Relaxed structures from a DFT study of these cases:
- an O vacancy with added 2 H near the interface of amorphous SiO2 on amorphous InGaZnO4 (model 2)
- an O vacancy near the interface of amorphous SiO2 on amorphous InGaZnO4 (model 2)

They can include metastable forms and reference structures, such as a clean host or a free molecule. Learned potentials proposed many of the starting structures, and made any amorphous part.

A periodic cell (Ga20H2In20O149Si35Zn20, charge +2), relaxed in r2SCAN:
246
Lattice="11 0 0 0 11 0 0 0 26.7144" pbc="T T T"
In 10.974 9.112 0.034
In 8.34 5.766 0.066
O 1.3 6.972 0.065
O 3.538 9.112 0.148
Zn 8.99 1.171 0.234
O 7.006 1.444 0.233
Zn 10.73 3.462 0.543
O 7.251 3.946 0.573
O 6.692 6.91 0.746
O 6.809 9.481 0.883
O 9.738 10.581 0.981
Zn 5.906 0.153 1.058
Ga 2.533 10.549 1.109
Zn 2.762 7.662 1.231
O 9.82 7.845 1.273
Zn 10.994 6.332 1.647
Zn 2.384 2.572 1.661
O 3.937 6.29 1.734
O 4.201 0.072 1.815
O 1.469 9.153 1.814
O 9.603 2.48 1.881
O 1.018 4.157 1.905
O 9.141 5.424 2.127
O 1.6 0.88 2.151
In 8.514 9.222 2.214
Zn 10.554 0.721 2.43
In 7.923 3.521 2.63
In 5.754 6.644 2.6
O 3.454 3.334 3.001
O 1.248 6.742 3.099
In 2.806 5.286 3.199
O 6.635 2.077 3.409
O 7.513 7.685 3.44
Ga 4.504 10.247 3.473
O 8.899 10.845 3.476
In 0.05 3.531 3.634
Ga 1.534 8.52 3.619
O 6.833 5.12 3.655
O 3.444 8.747 3.74
O 6.319 10.24 3.682
Ga 8.606 6.105 3.871
Zn 4.814 2.416 3.987
Zn 1.941 0.861 4.239
O 0.179 1.612 4.291
Ga 7.346 0.692 4.445
O 4.466 6.251 4.404
O 3.85 0.632 4.494
O 9.311 4.247 4.457
O 0.851 9.963 4.658
O 1.547 4.566 5.046
Zn 6.803 8.757 5.017
Zn 10.069 0.029 5.061
O 9.684 7.042 5.187
Ga 5.783 5.131 5.325
Ga 3.731 7.695 5.447
O 4.594 3.655 5.574
O 1.769 7.684 5.581
O 8.693 1.283 5.664
O 5.034 9.011 5.928
O 8.315 9.585 5.975
Ga 2.822 3.618 6.134
In 0.341 6.03 6.085
O 6.685 6.692 6.136
O 6.227 0.922 6.189
O 2.445 1.788 6.296
O 7.107 4.16 6.339
In 9.132 3.167 6.423
Ga 1.195 9.342 6.411
In 4.323 0.094 6.519
Ga 9.152 8.182 6.694
O 3.985 6.677 7.016
O 0.068 10.986 6.999
H 10.822 8.526 7.132
O 9.627 5.134 7.203
Zn 7.836 0.271 7.327
Zn 6.243 2.643 7.266
Ga 7.791 5.674 7.296
O 2.694 9.878 7.268
O 10.996 3.012 7.436
Ga 1.051 1.558 7.487
Zn 5.622 7.701 7.47
H 10.454 10.75 7.715
O 2.728 4.177 7.877
O 8.082 2.268 8.117
O 8.472 7.32 8.144
O 1.024 6.251 8.162
Ga 2.979 6.011 8.375
O 4.505 0.583 8.569
Zn 0.009 4.502 8.75
O 8.326 10.186 8.808
Zn 3.394 2.619 8.903
O 5.408 3.088 8.939
O 7.162 5.342 9.028
O 5.453 8.663 9.035
O 1.792 1.433 9.138
In 3.628 9.703 9.188
Ga 0.767 7.747 9.487
O 2.641 7.721 9.569
Ga 8.628 2.644 9.82
O 4.147 5.718 9.819
Ga 8.727 6.186 9.79
Ga 5.668 4.656 9.899
O 0.506 9.556 9.931
O 10.044 1.479 10.035
Zn 9.765 10.535 10.051
O 9.463 4.373 10.164
In 7.123 9.049 10.188
O 10.36 7.003 10.309
In 5.324 1.355 10.421
Ga 0.726 1.994 10.524
O 3.76 2.686 10.848
O 1.05 3.832 10.782
O 7.375 2.116 11.092
O 7.87 7.182 11.098
O 3.475 10.574 11.052
Ga 3.726 7.045 11.182
O 6.077 10.602 11.275
O 8.748 9.748 11.569
Ga 2.742 3.909 11.668
O 5.97 4.744 11.705
In 1.551 10.114 11.717
Zn 10.554 4.669 11.937
O 5.266 7.851 11.92
O 0.91 1.099 12.092
O 2.648 8.242 12.24
O 2.991 5.664 12.26
In 9.631 7.943 12.302
In 7.542 0.329 12.529
Zn 6.978 3.392 12.655
In 6.692 6.426 12.737
In 4.365 9.626 12.779
O 10.767 6.297 12.88
Zn 1.464 7.015 13.203
O 0.29 9.089 13.255
O 2.582 3.39 13.421
O 6.152 1.888 13.471
O 8.121 4.751 13.492
O 10.357 3.463 13.601
O 8.986 0.737 13.832
O 8.139 7.578 13.822
O 2.451 10.469 13.777
In 0.943 2.086 13.909
O 5.675 10.514 14.115
In 3.475 5.038 14.288
O 5.295 6.183 14.393
Si 1.134 9.846 14.459
Si 9.191 4.113 14.568
Si 5.615 1.02 14.745
O 0.173 0.068 14.976
O 2.171 6.47 15.083
Si 9.525 10.989 15.128
O 4.143 1.492 15.235
O 8.959 9.498 15.299
O 8.307 3.044 15.41
Si 8.151 8.112 15.355
O 4.019 8.223 15.546
O 1.645 2.464 15.743
O 9.865 5.032 15.741
Si 5.293 7.219 15.678
O 1.419 8.882 15.712
O 6.584 8.15 15.782
O 6.608 1.172 16.027
Si 2.523 7.754 16.034
Si 3.169 2.389 16.15
O 3.897 3.954 16.154
O 9.196 0.795 16.478
Si 7.998 1.875 16.48
O 8.857 7.242 16.495
O 5.063 6.221 16.933
Si 9.408 5.847 17.074
Si 4.656 4.739 17.425
O 2.574 7.543 17.616
O 3.177 1.942 17.686
O 5.936 3.906 17.853
O 8.258 5.074 17.91
O 7.99 2.432 17.992
O 10.572 6.195 18.142
O 0.747 0.787 18.409
Si 7.417 3.84 18.512
O 3.637 4.816 18.648
Si 2.017 1.775 18.794
Si 2.598 7.92 19.192
O 1.388 3.186 19.268
O 9.859 9.789 19.257
O 3.006 9.457 19.469
Si 10.855 0.059 19.564
Si 10.864 6.559 19.703
O 1.152 7.524 19.773
O 2.881 1.091 19.983
O 3.676 7.036 19.992
O 7.373 3.857 20.123
Si 3.794 5.442 20.144
O 9.93 1.143 20.366
O 9.701 7.436 20.434
O 0.106 5.155 20.498
Si 2.556 10.608 20.525
Si 9.293 8.994 20.598
O 0.958 10.502 20.629
Si 1.244 4.006 20.654
O 5.237 5.189 20.754
O 2.635 4.757 21.029
O 7.7 9.042 20.966
Si 6.497 4.42 21.364
Si 9.386 0.591 21.797
O 0.968 2.906 21.814
O 9.814 9.98 21.845
O 7.763 0.534 21.91
O 3.191 10.508 21.982
O 7.345 5.459 22.238
Si 7.239 10.003 22.216
O 5.925 3.211 22.278
O 5.648 9.849 22.317
O 10.022 1.52 22.96
Si 4.405 10.594 23.009
Si 0.44 2.274 23.185
O 4.914 1.066 23.435
O 9.61 4.971 23.429
O 8.815 7.38 23.371
Si 8.243 5.862 23.506
Si 5.356 2.594 23.63
O 7.829 9.714 23.718
O 1.367 1.214 24.027
O 3.995 3.33 24.201
O 0.45 3.463 24.285
O 3.856 9.881 24.349
O 0.93 6 24.373
Si 8.863 8.65 24.367
Si 10.761 4.888 24.522
O 6.489 2.788 24.799
O 10.307 9.158 24.823
O 7.52 5.612 24.907
O 3.158 7.34 24.936
Si 3.99 8.666 25.375
Si 2.055 6.297 25.49
O 5.565 8.305 25.452
Si 1.192 1.247 25.641
Si 3.494 3.466 25.719
O 8.162 8.154 25.79
O 2.78 4.892 25.954
O 10.212 4.929 26.089
O 10.771 1.797 26.214
O 2.389 2.313 26.259
O 1.501 10.785 26.27
Si 6.382 2.886 26.411
Si 6.734 8.25 26.53
O 4.77 3.13 26.711

A periodic cell (Ga20H2In20O149Si35Zn20, charge +2), relaxed in r2SCAN:
246
Lattice="11 0 0 0 11 0 0 0 26.7144" pbc="T T T"
In 8.403 5.764 0.038
In 10.998 9.031 0.022
Zn 9.046 1.165 0.221
O 7.004 1.447 0.211
O 3.524 9.052 0.17
O 7.266 3.936 0.534
Zn 10.782 3.527 0.556
O 6.717 6.88 0.714
Zn 5.885 0.134 0.943
O 6.783 9.453 0.886
O 9.763 10.547 0.965
Ga 2.55 10.513 1.118
Zn 2.659 7.564 1.23
O 9.758 7.819 1.276
Zn 2.432 2.53 1.674
O 3.953 6.245 1.688
O 4.236 0.043 1.815
O 9.641 2.438 1.843
O 1.435 9.186 1.851
O 1.086 4.068 1.972
O 9.105 5.322 2.056
O 1.647 0.856 2.198
In 8.487 9.223 2.2
Zn 10.738 6.538 2.279
Zn 10.598 0.681 2.414
In 5.739 6.64 2.55
In 7.916 3.43 2.555
O 3.522 3.282 3.025
O 1.488 6.826 2.97
In 2.833 5.216 3.143
O 6.651 2.042 3.445
O 7.477 7.64 3.409
O 8.891 10.848 3.447
Ga 4.57 10.269 3.48
In 0.027 3.457 3.637
O 6.785 5.071 3.612
Ga 1.587 8.584 3.641
Ga 8.516 5.998 3.769
O 3.474 8.807 3.813
O 6.364 10.193 3.783
Zn 4.852 2.396 4.043
Zn 1.961 0.891 4.275
O 0.162 1.55 4.333
O 9.196 4.044 4.371
O 4.463 6.256 4.405
O 10.067 6.766 4.38
O 3.882 0.623 4.537
Ga 7.385 0.665 4.453
O 0.835 9.981 4.722
O 1.547 4.59 5.016
Zn 6.951 8.665 5.071
Zn 10.022 10.859 5.053
Ga 5.789 5.157 5.293
Ga 3.768 7.716 5.441
O 4.622 3.667 5.64
O 1.76 7.724 5.587
O 8.741 1.206 5.717
In 0.293 6.138 5.931
O 8.544 9.453 5.932
O 5.122 8.992 5.969
Ga 2.813 3.677 6.11
O 6.697 6.725 6.125
O 6.255 0.975 6.225
O 2.414 1.858 6.271
In 9.073 3.19 6.344
O 7.117 4.22 6.343
Ga 1.23 9.372 6.447
In 4.415 0.029 6.521
O 9.625 5.268 7.038
O 3.971 6.712 7.029
Zn 6.141 2.746 7.201
Ga 7.813 5.763 7.281
O 2.787 9.813 7.261
O 0.217 10.913 7.27
Zn 7.876 0.478 7.381
Ga 1.016 1.635 7.436
O 10.885 3.034 7.429
H 10.791 8.54 7.356
Zn 5.616 7.705 7.481
Ga 9.04 8.83 7.539
O 2.672 4.225 7.868
O 8.035 2.342 8.125
O 0.99 6.304 8.136
H 0.252 10.606 8.207
O 8.373 7.337 8.307
Ga 2.94 6.048 8.365
O 4.518 0.574 8.572
Zn 10.962 4.601 8.597
O 8.398 10.131 8.707
Zn 3.345 2.687 8.907
O 5.353 3.136 8.912
O 7.197 5.286 9.027
O 1.752 1.521 9.112
O 5.465 8.67 9.054
In 3.638 9.71 9.191
Ga 0.725 7.783 9.431
O 2.598 7.753 9.6
Ga 8.623 2.72 9.809
O 4.147 5.773 9.805
Ga 8.712 6.18 9.844
Ga 5.657 4.692 9.883
O 0.46 9.633 9.865
O 9.993 1.507 10.077
O 9.518 4.413 10.125
Zn 9.692 10.59 10.135
O 10.327 7.1 10.33
In 5.334 1.406 10.361
Ga 0.699 2.033 10.52
In 6.925 8.905 10.452
O 3.759 2.689 10.851
O 1.067 3.837 10.859
O 7.359 2.155 11.075
O 3.441 10.562 11.054
Ga 3.719 7.065 11.184
O 7.869 7.101 11.203
O 6.034 10.664 11.287
O 8.645 9.723 11.555
Ga 2.762 3.908 11.697
O 5.937 4.758 11.703
In 1.52 10.126 11.685
Zn 10.604 4.677 11.949
O 5.307 7.907 11.892
O 0.885 1.107 12.079
O 3.021 5.672 12.28
In 9.623 7.937 12.336
O 2.668 8.249 12.281
In 7.491 0.371 12.552
Zn 6.95 3.404 12.641
In 6.685 6.385 12.814
In 4.311 9.669 12.813
O 10.78 6.304 12.896
Zn 1.488 6.992 13.206
O 0.261 9.132 13.209
O 2.601 3.386 13.445
O 6.143 1.915 13.502
O 8.101 4.747 13.504
O 10.348 3.472 13.61
O 8.979 0.726 13.815
O 2.425 10.495 13.771
In 0.941 2.091 13.901
O 8.13 7.583 13.858
O 5.667 10.535 14.118
In 3.469 5.031 14.323
O 5.272 6.209 14.414
Si 1.108 9.857 14.438
Si 9.181 4.117 14.579
Si 5.603 1.038 14.769
O 0.156 0.074 14.973
Si 9.509 0.001 15.13
O 2.167 6.464 15.096
O 4.127 1.489 15.25
O 8.943 9.512 15.311
O 8.298 3.046 15.416
Si 8.138 8.126 15.389
O 3.996 8.242 15.563
O 1.628 2.462 15.744
O 9.843 5.052 15.743
Si 5.27 7.239 15.708
O 1.384 8.866 15.667
O 6.567 8.162 15.81
O 6.598 1.179 16.045
Si 2.497 7.76 16.039
Si 3.148 2.382 16.168
O 3.883 3.947 16.172
O 9.187 0.809 16.476
Si 7.989 1.886 16.496
O 8.851 7.261 16.524
O 5.033 6.225 16.945
Si 9.396 5.856 17.089
Si 4.639 4.738 17.444
O 2.529 7.566 17.62
O 3.158 1.921 17.696
O 5.925 3.908 17.856
O 8.234 5.085 17.903
O 7.985 2.444 18.003
O 10.561 6.183 18.157
O 0.735 0.775 18.426
Si 7.404 3.851 18.524
O 3.617 4.813 18.659
Si 2.003 1.762 18.816
Si 2.566 7.928 19.204
O 1.387 3.186 19.264
O 9.847 9.776 19.267
O 2.982 9.461 19.479
Si 10.838 0.047 19.582
Si 10.845 6.55 19.722
O 1.125 7.526 19.786
O 2.869 1.083 20.007
O 3.649 7.038 19.986
O 7.366 3.876 20.129
Si 3.779 5.448 20.155
O 9.912 1.134 20.373
O 9.672 7.425 20.44
O 0.101 5.144 20.506
Si 9.269 8.987 20.611
O 0.94 10.498 20.649
Si 2.538 10.6 20.554
Si 1.24 3.993 20.66
O 5.237 5.221 20.735
O 2.629 4.75 21.039
O 7.676 9.05 20.971
Si 6.49 4.453 21.367
Si 9.38 0.585 21.812
O 0.973 2.866 21.791
O 7.757 0.541 21.92
O 9.799 9.97 21.851
O 3.163 10.471 22.011
O 7.344 5.494 22.226
Si 7.22 10.013 22.226
O 5.901 3.25 22.268
O 5.629 9.879 22.33
O 10.037 1.502 22.968
Si 4.384 10.616 23.031
Si 0.459 2.256 23.184
O 4.854 1.115 23.389
O 9.621 4.974 23.386
O 8.835 7.396 23.362
Si 8.264 5.876 23.491
Si 5.32 2.63 23.617
O 7.814 9.716 23.72
O 1.392 1.212 24.035
O 3.978 3.389 24.195
O 0.481 3.473 24.242
O 0.94 6.011 24.281
Si 8.869 8.666 24.363
O 3.886 9.942 24.41
Si 10.782 4.892 24.475
O 6.467 2.782 24.773
O 3.196 7.366 24.824
O 10.302 9.192 24.82
O 7.546 5.619 24.891
Si 2.048 6.375 25.399
O 5.568 8.307 25.446
Si 3.991 8.67 25.38
Si 1.221 1.264 25.653
Si 3.479 3.536 25.717
O 8.171 8.164 25.782
O 2.75 4.963 25.932
O 10.241 4.917 26.033
O 10.804 1.831 26.21
O 2.403 2.357 26.262
O 1.536 10.81 26.29
Si 6.375 2.893 26.384
Si 6.739 8.226 26.517
O 1.29 7.143 26.616
O 4.77 3.185 26.692

A periodic cell (Ga20H2In20O149Si35Zn20, charge +2), relaxed in r2SCAN:
246
Lattice="11 0 0 0 11 0 0 0 26.7144" pbc="T T T"
In 8.409 5.779 0.041
In 10.993 9.032 0.007
Zn 9.033 1.173 0.198
O 7.006 1.46 0.2
O 3.534 9.035 0.157
Zn 10.785 3.532 0.539
O 7.26 3.952 0.535
O 6.718 6.89 0.713
Zn 5.892 0.145 0.941
O 6.792 9.465 0.873
O 9.746 10.553 0.943
Ga 2.558 10.502 1.079
Zn 2.657 7.549 1.21
O 9.749 7.827 1.268
Zn 2.431 2.539 1.658
O 3.947 6.227 1.679
O 4.229 0.054 1.786
O 9.637 2.457 1.837
O 1.433 9.181 1.809
O 1.091 4.084 1.946
O 1.646 0.853 2.142
O 9.104 5.335 2.064
In 8.488 9.232 2.209
Zn 10.618 0.699 2.345
Zn 10.728 6.566 2.289
In 5.728 6.639 2.541
In 7.907 3.446 2.554
O 3.499 3.275 3.035
O 1.483 6.831 2.964
In 2.83 5.218 3.147
O 6.638 2.032 3.394
O 7.458 7.643 3.403
Ga 4.561 10.276 3.453
O 8.94 10.839 3.462
In 0.009 3.527 3.611
O 6.771 5.077 3.62
Ga 1.608 8.602 3.604
O 3.499 8.787 3.748
O 6.361 10.203 3.73
Ga 8.507 6.011 3.78
Zn 4.859 2.409 4.039
Zn 1.987 0.893 4.2
O 0.229 1.631 4.279
Ga 7.396 0.657 4.396
O 9.189 4.092 4.382
O 4.445 6.262 4.407
O 10.053 6.798 4.397
O 3.882 0.633 4.511
O 0.902 10.017 4.651
Zn 10.132 0.099 5.011
O 1.542 4.61 5.03
Zn 6.846 8.663 5.038
Ga 5.771 5.171 5.304
Ga 3.734 7.72 5.434
O 8.703 1.32 5.617
O 4.613 3.676 5.633
O 1.763 7.752 5.572
In 0.297 6.171 5.942
O 5.031 9.031 5.965
O 8.286 9.532 5.973
Ga 2.806 3.675 6.117
O 6.66 6.755 6.133
O 6.211 0.989 6.226
O 2.443 1.851 6.316
In 9.064 3.252 6.363
O 7.099 4.254 6.369
Ga 1.17 9.413 6.413
In 4.338 0.085 6.525
O 0.074 0.049 6.964
O 3.967 6.736 7.044
O 9.607 5.33 7.072
Zn 7.871 0.466 7.244
Zn 6.157 2.744 7.221
H 10.764 8.547 7.157
Ga 7.78 5.812 7.295
O 2.679 9.895 7.295
Ga 1 1.632 7.441
O 10.894 3.067 7.426
Ga 9.021 8.81 7.434
Zn 5.589 7.771 7.483
H 10.342 10.864 7.628
O 2.694 4.212 7.884
O 8.054 2.333 8.108
O 1.011 6.316 8.156
O 8.325 7.413 8.34
Ga 2.965 6.028 8.377
O 8.971 10.359 8.419
O 4.451 0.605 8.593
Zn 10.968 4.613 8.619
Zn 3.35 2.625 8.886
O 5.374 3.111 8.941
O 7.182 5.318 9.034
O 5.487 8.773 9.045
O 1.711 1.49 9.116
In 3.581 9.729 9.198
Ga 0.762 7.747 9.498
O 2.639 7.734 9.639
Ga 8.626 2.691 9.8
O 4.17 5.763 9.822
Ga 8.708 6.171 9.841
Ga 5.665 4.668 9.9
O 0.526 9.546 9.999
O 9.503 4.396 10.126
Zn 9.813 10.552 10.139
O 9.982 1.505 10.182
O 10.325 7.052 10.328
In 5.306 1.369 10.398
Ga 0.701 2.023 10.543
In 6.812 8.795 10.594
O 3.729 2.659 10.844
O 1.063 3.833 10.863
O 7.351 2.134 11.068
O 3.477 10.54 11.094
Ga 3.71 7.042 11.21
O 7.872 7.044 11.24
O 6.047 10.643 11.337
O 8.639 9.682 11.471
Ga 2.758 3.891 11.7
O 5.933 4.723 11.726
In 1.556 10.116 11.752
Zn 10.595 4.663 11.947
O 5.309 7.862 11.932
O 0.924 1.1 12.103
O 3.011 5.653 12.291
In 9.633 7.926 12.325
O 2.693 8.229 12.341
In 7.57 0.384 12.489
Zn 6.943 3.365 12.653
In 6.709 6.321 12.862
O 10.781 6.29 12.897
In 4.31 9.645 12.879
Zn 1.478 6.987 13.245
O 0.262 9.103 13.26
O 6.178 1.849 13.5
O 2.61 3.369 13.451
O 8.102 4.711 13.519
O 10.354 3.453 13.617
O 9.012 0.692 13.811
O 2.422 10.476 13.822
In 0.952 2.079 13.921
O 8.138 7.578 13.858
O 5.644 10.485 14.186
In 3.462 5.015 14.334
O 5.272 6.185 14.434
Si 1.104 9.835 14.487
Si 9.191 4.088 14.592
Si 5.615 1 14.78
O 0.161 0.059 15.015
O 2.164 6.446 15.122
Si 9.515 10.982 15.146
O 4.144 1.498 15.243
O 8.943 9.498 15.33
O 8.303 3.02 15.425
Si 8.144 8.111 15.394
O 3.999 8.218 15.576
Si 5.276 7.22 15.725
O 1.388 8.847 15.716
O 1.642 2.46 15.758
O 9.853 5.027 15.751
O 6.575 8.139 15.817
O 6.599 1.162 16.064
Si 2.504 7.738 16.068
Si 3.165 2.374 16.174
O 3.893 3.941 16.185
O 9.185 0.793 16.488
Si 7.988 1.869 16.512
O 8.863 7.24 16.52
O 5.05 6.213 16.967
Si 9.404 5.838 17.092
Si 4.644 4.728 17.461
O 2.554 7.541 17.646
O 3.172 1.905 17.699
O 5.925 3.893 17.881
O 8.236 5.071 17.902
O 7.989 2.432 18.016
O 10.568 6.17 18.158
O 0.742 0.765 18.42
Si 7.41 3.84 18.536
O 3.612 4.812 18.666
Si 2.009 1.752 18.812
Si 2.573 7.917 19.227
O 1.391 3.178 19.255
O 9.85 9.766 19.259
O 2.991 9.45 19.496
Si 10.842 0.038 19.575
Si 10.847 6.543 19.724
O 1.123 7.524 19.792
O 2.87 1.077 20.008
O 3.644 7.026 20.023
O 7.387 3.875 20.14
Si 3.778 5.434 20.167
O 9.912 1.126 20.362
O 9.669 7.415 20.433
O 0.106 5.136 20.505
Si 9.268 8.978 20.603
O 0.941 10.489 20.646
Si 2.538 10.597 20.56
Si 1.24 3.981 20.655
O 5.241 5.201 20.73
O 2.631 4.727 21.047
O 7.674 9.041 20.959
Si 6.495 4.444 21.37
Si 9.374 0.579 21.8
O 0.961 2.852 21.78
O 9.795 9.964 21.842
O 7.751 0.534 21.9
O 3.158 10.482 22.02
O 7.33 5.495 22.235
Si 7.215 10.007 22.211
O 5.907 3.233 22.261
O 5.623 9.875 22.312
O 10.024 1.497 22.959
Si 4.388 10.613 23.03
Si 0.446 2.251 23.174
O 4.871 1.105 23.402
O 9.614 4.976 23.375
O 8.831 7.398 23.353
Si 8.259 5.879 23.492
Si 5.327 2.626 23.615
O 7.808 9.716 23.707
O 1.383 1.211 24.021
O 3.981 3.383 24.182
O 0.466 3.468 24.231
O 0.94 6.006 24.261
Si 8.866 8.669 24.352
O 3.892 9.933 24.404
Si 10.777 4.893 24.463
O 6.472 2.799 24.77
O 3.202 7.355 24.806
O 10.3 9.197 24.804
O 7.55 5.624 24.896
Si 2.046 6.371 25.379
O 5.577 8.299 25.434
Si 4 8.656 25.367
Si 1.22 1.26 25.639
Si 3.478 3.534 25.703
O 8.175 8.168 25.774
O 2.746 4.959 25.914
O 10.239 4.922 26.022
O 10.806 1.827 26.208
O 2.402 2.354 26.245
O 1.537 10.8 26.258
Si 6.375 2.908 26.381
Si 6.744 8.233 26.512
O 1.288 7.141 26.592
O 4.766 3.19 26.684

A periodic cell (Ga20H2In20O149Si35Zn20, charge +2), relaxed in r2SCAN:
246
Lattice="11 0 0 0 11 0 0 0 26.7144" pbc="T T T"
In 8.362 5.714 0.011
O 3.566 9.033 0.089
Zn 9.055 1.113 0.228
O 7.008 1.39 0.206
Zn 10.78 3.486 0.524
O 7.251 3.881 0.51
O 6.66 6.831 0.703
O 6.795 9.406 0.873
Zn 5.9 0.088 0.973
O 9.764 10.5 0.986
Zn 2.723 7.545 1.081
Ga 2.584 10.472 1.069
O 9.757 7.794 1.252
Zn 2.43 2.467 1.668
O 3.866 6.218 1.712
O 1.51 9.06 1.745
O 9.639 2.399 1.844
O 4.257 10.921 1.836
O 1.08 4.027 1.951
O 9.048 5.295 2.019
O 1.67 0.773 2.158
In 8.476 9.167 2.225
Zn 10.683 6.524 2.284
Zn 10.589 0.58 2.455
In 7.893 3.391 2.526
In 5.662 6.618 2.558
O 3.559 3.251 2.958
In 2.786 5.151 3.152
O 1.339 6.735 3.261
O 6.66 1.973 3.407
O 7.369 7.615 3.384
Ga 1.643 8.557 3.522
Ga 4.589 10.185 3.527
O 8.946 10.727 3.523
In 10.991 3.336 3.572
O 6.719 5.017 3.598
Ga 8.399 5.974 3.705
O 3.498 8.69 3.822
O 6.392 10.142 3.801
Zn 4.857 2.347 4.017
Zn 1.964 0.785 4.271
O 0.157 1.447 4.266
O 9.209 4.051 4.336
O 9.86 6.883 4.283
Ga 7.404 0.612 4.437
O 4.403 6.19 4.434
O 3.901 0.578 4.521
O 0.987 9.884 4.606
O 1.528 4.468 4.964
Zn 6.985 8.62 5.13
Zn 10.049 10.823 5.19
Ga 5.751 5.113 5.317
In 0.253 6.118 5.539
Ga 3.745 7.662 5.503
O 4.61 3.591 5.615
O 8.692 1.199 5.686
O 1.694 7.636 5.926
O 5.096 8.967 5.959
O 8.555 9.398 6.045
Ga 2.784 3.543 6.093
O 6.681 6.698 6.122
O 6.247 0.952 6.27
O 2.362 1.74 6.275
In 9.039 3.159 6.286
O 7.128 4.212 6.355
Ga 1.278 9.432 6.425
In 4.402 0.05 6.542
O 9.727 5.321 6.937
O 0.079 10.767 6.963
O 4.018 6.675 7.08
Zn 6.165 2.721 7.268
O 10.856 2.897 7.304
Ga 7.846 5.776 7.267
O 2.812 9.868 7.276
Zn 7.886 0.432 7.387
Ga 0.897 1.387 7.407
Zn 5.636 7.74 7.508
Ga 9.148 8.836 7.655
O 2.753 4.16 7.814
H 10.831 8.373 7.869
O 8.056 2.325 8.125
O 8.356 7.324 8.299
Zn 10.809 4.444 8.426
Ga 3.029 5.936 8.396
O 4.447 0.67 8.604
O 8.408 10.129 8.783
Zn 3.33 2.564 8.857
O 1.114 5.893 8.919
O 5.37 3.149 8.963
O 7.232 5.265 9.021
O 5.484 8.78 9.039
O 1.656 1.507 9.081
In 3.617 9.771 9.232
Ga 0.706 7.976 9.545
O 2.588 7.858 9.571
Ga 8.589 2.758 9.822
H 1.182 5.471 9.807
O 4.196 5.825 9.834
Ga 5.691 4.707 9.904
Ga 8.716 6.225 9.859
O 9.527 4.449 10.096
O 0.496 9.739 10.127
Zn 9.767 10.655 10.134
O 9.97 1.585 10.159
O 10.266 7.248 10.349
In 5.29 1.427 10.439
In 6.977 8.981 10.425
Ga 0.701 2.078 10.53
O 3.682 2.69 10.829
O 1.078 3.883 10.92
O 7.34 2.212 11.098
O 3.504 10.652 11.106
Ga 3.719 7.123 11.193
O 7.846 7.147 11.2
O 6.077 10.701 11.319
O 8.678 9.787 11.583
Ga 2.784 3.934 11.736
O 5.924 4.792 11.73
In 1.588 10.234 11.82
O 5.317 7.944 11.887
Zn 10.592 4.711 11.97
O 0.923 1.206 12.122
O 3.013 5.721 12.27
In 9.629 8.011 12.35
O 2.702 8.312 12.295
In 7.557 0.438 12.539
Zn 6.933 3.446 12.677
In 6.682 6.44 12.817
In 4.377 9.696 12.825
O 10.786 6.356 12.869
Zn 1.459 7.115 13.233
O 0.316 9.111 13.34
O 6.154 1.925 13.504
O 2.638 3.444 13.491
O 8.088 4.796 13.515
O 10.336 3.527 13.621
O 9.017 0.794 13.835
O 2.453 10.529 13.847
In 0.939 2.174 13.932
O 8.139 7.623 13.872
O 5.669 10.554 14.172
In 3.461 5.128 14.329
O 5.274 6.278 14.432
Si 1.139 9.901 14.539
Si 9.166 4.162 14.587
Si 5.607 1.065 14.783
O 0.173 0.128 15.016
Si 9.527 0.051 15.148
O 2.159 6.563 15.099
O 4.134 1.551 15.248
O 8.947 9.566 15.311
O 8.285 3.084 15.415
Si 8.161 8.171 15.401
O 4.022 8.287 15.638
O 9.834 5.089 15.75
Si 5.295 7.283 15.747
O 1.626 2.525 15.771
O 6.598 8.194 15.848
O 1.435 8.967 15.809
O 6.596 1.222 16.064
Si 2.519 7.811 16.096
Si 3.156 2.442 16.164
O 3.881 4.009 16.177
O 9.188 0.852 16.494
Si 7.989 1.927 16.502
O 8.903 7.322 16.533
O 5.071 6.253 16.974
Si 9.395 5.896 17.094
Si 4.641 4.774 17.458
O 3.165 1.959 17.688
O 2.551 7.516 17.661
O 5.913 3.924 17.876
O 8.202 5.148 17.891
O 8.004 2.498 18.003
O 10.568 6.171 18.167
O 0.73 0.787 18.402
Si 7.403 3.895 18.518
O 3.609 4.848 18.667
Si 1.999 1.775 18.791
Si 2.569 7.915 19.233
O 9.853 9.767 19.239
O 1.376 3.191 19.256
O 2.975 9.456 19.468
Si 10.83 0.051 19.552
Si 10.847 6.538 19.73
O 1.123 7.519 19.809
O 2.865 1.086 19.977
O 7.383 3.905 20.123
O 3.641 7.042 20.051
Si 3.768 5.446 20.176
O 9.889 1.121 20.349
O 9.668 7.413 20.431
O 0.095 5.134 20.52
Si 2.527 10.608 20.524
Si 9.272 8.976 20.581
O 0.93 10.509 20.625
Si 1.232 3.981 20.661
O 5.222 5.197 20.75
O 7.678 9.031 20.929
O 2.621 4.732 21.049
Si 6.493 4.446 21.362
Si 9.367 0.565 21.789
O 0.964 2.843 21.783
O 9.792 9.953 21.829
O 7.746 0.511 21.911
O 3.149 10.482 21.98
O 7.332 5.503 22.215
Si 7.212 9.977 22.189
O 5.933 3.225 22.259
O 5.619 9.843 22.26
O 10.023 1.478 22.949
Si 4.39 10.589 22.974
Si 0.448 2.221 23.167
O 4.881 1.073 23.355
O 9.601 4.92 23.372
O 8.864 7.352 23.366
Si 8.26 5.845 23.479
Si 5.34 2.588 23.592
O 7.781 9.654 23.689
O 1.377 1.169 24.013
O 3.99 3.334 24.169
O 0.466 3.426 24.24
O 0.933 5.958 24.244
O 3.894 9.888 24.338
Si 8.85 8.631 24.352
Si 10.767 4.847 24.458
O 6.478 2.723 24.758
O 3.206 7.309 24.786
O 10.269 9.199 24.807
O 7.522 5.58 24.867
Si 4.019 8.622 25.303
Si 2.052 6.314 25.35
O 5.591 8.261 25.396
Si 1.212 1.214 25.631
Si 3.48 3.475 25.688
O 8.167 8.107 25.774
O 2.758 4.909 25.893
O 10.226 4.883 26.016
O 10.799 1.78 26.203
O 2.397 2.304 26.236
O 1.532 10.756 26.259
Si 6.371 2.828 26.366
Si 6.73 8.18 26.506
O 1.295 7.081 26.572
O 4.765 3.116 26.667
In 10.984 8.997 26.706
